Relaxed structures from a DFT study of a free-standing (112) film of 6 cation layers cut from anatase (I41/amd) TiO2; with 1 H2O taken up on each face per 29 Å² cell

They can include metastable forms, forms that only their symmetry keeps from distorting, and reference structures, such as a clean host or a free molecule. Many lattices were held, and may come from another functional. Learned potentials proposed many of the starting structures, and made any amorphous part.

A film (4 H, 26 O and 12 Ti atoms), relaxed in r2SCAN+rVV10:
42
Lattice="5.3382 0 0 0 5.4615 0 0 0 29.1" pbc="T T F"
H 0.251 3.382 7.015
O 5.33 2.536 7.401
H 4.349 2.572 7.571
O 1.461 0.065 7.781
O 2.71 2.842 7.854
Ti 1.477 1.645 8.679
Ti 2.499 4.389 8.868
O 2.669 0.789 9.797
O 1.35 3.516 9.85
O 5.331 1.461 10.031
O 4.087 4.22 9.993
Ti 4.076 0.431 11.036
Ti 5.273 3.141 11.094
O 3.973 2.155 12.013
O 0 4.868 12.045
O 2.689 0.074 12.424
O 1.294 2.792 12.447
Ti 2.624 1.786 13.391
Ti 1.38 4.528 13.39
O 1.347 0.786 14.379
O 2.681 3.518 14.351
O 4.016 1.484 14.719
O 0.012 4.213 14.745
Ti 5.293 0.484 15.707
Ti 4.049 3.204 15.707
O 0.02 2.196 16.673
O 3.964 4.939 16.651
O 1.305 0.114 17.084
O 2.669 2.863 17.052
Ti 2.605 4.59 18.003
Ti 1.407 1.838 18.061
O 2.663 0.808 19.066
O 1.418 3.51 19.104
O 4.019 4.214 19.248
O 0 1.48 19.3
Ti 5.169 3.341 20.23
Ti 4.147 0.624 20.418
O 0.042 4.888 21.244
O 4.131 2.203 21.317
H 1.68 5.159 21.528
O 2.662 5.195 21.697
H 2.921 4.35 22.085

A film (4 H, 26 O and 12 Ti atoms), relaxed in r2SCAN+rVV10:
42
Lattice="5.3382 0 0 0 5.4615 0 0 0 29.5" pbc="T T F"
H 0.241 3.394 7.019
O 5.32 2.548 7.407
H 4.338 2.583 7.575
O 1.451 0.076 7.782
O 2.7 2.853 7.854
Ti 1.468 1.655 8.681
Ti 2.49 4.399 8.868
O 2.662 0.799 9.797
O 1.34 3.526 9.85
O 5.322 1.471 10.032
O 4.076 4.228 9.995
Ti 4.067 0.44 11.038
Ti 5.264 3.151 11.094
O 3.968 2.163 12.02
O 5.332 4.878 12.042
O 2.681 0.082 12.424
O 1.288 2.802 12.445
Ti 2.615 1.795 13.392
Ti 1.371 4.536 13.39
O 1.331 0.795 14.371
O 2.667 3.527 14.359
O 3.99 1.481 14.733
O 5.326 4.228 14.734
Ti 5.289 0.488 15.704
Ti 4.042 3.208 15.711
O 0.035 2.209 16.641
O 3.993 4.934 16.697
O 1.313 0.121 17.067
O 2.678 2.876 17.059
Ti 1.404 1.855 18.046
Ti 2.601 4.612 18.011
O 2.661 0.83 19.043
O 1.365 3.528 19.068
O 5.29 1.499 19.24
O 3.912 4.196 19.38
Ti 5.174 3.336 20.257
Ti 4.182 0.611 20.4
O 0.115 4.915 21.201
O 4.311 2.142 21.4
H 1.638 5.332 21.502
O 2.59 0.088 21.742
H 2.564 0.705 22.481

A film (4 H, 26 O and 12 Ti atoms), relaxed in r2SCAN+rVV10:
42
Lattice="5.3382 0 0 0 5.4615 0 0 0 29.8" pbc="T T F"
H 5.225 1.564 6.976
O 5.253 2.188 7.709
H 4.301 2.41 7.948
O 1.637 0.14 8.048
O 2.781 2.829 8.247
Ti 1.509 1.671 9.048
Ti 2.5 4.408 9.19
O 1.236 3.548 10.064
O 2.617 0.784 10.208
O 5.325 1.452 10.406
O 4.026 4.213 10.384
Ti 4.069 0.426 11.404
Ti 5.267 3.129 11.437
O 3.984 2.158 12.389
O 0.01 4.868 12.384
O 1.324 2.812 12.748
O 2.704 0.072 12.809
Ti 2.617 1.794 13.746
Ti 1.369 4.535 13.735
O 1.308 0.804 14.704
O 2.65 3.516 14.72
O 3.976 1.475 15.096
O 5.319 4.225 15.078
Ti 5.287 0.485 16.054
Ti 4.039 3.205 16.063
O 0.037 2.207 16.989
O 3.996 4.928 17.051
O 1.317 0.12 17.411
O 2.68 2.873 17.415
Ti 1.402 1.852 18.395
Ti 2.601 4.611 18.363
O 2.658 0.827 19.394
O 1.361 3.527 19.417
O 5.287 1.497 19.588
O 3.909 4.194 19.735
Ti 5.173 3.334 20.609
Ti 4.182 0.609 20.751
O 0.115 4.913 21.552
O 4.313 2.139 21.752
H 1.636 5.332 21.85
O 2.587 0.093 22.09
H 2.56 0.714 22.824
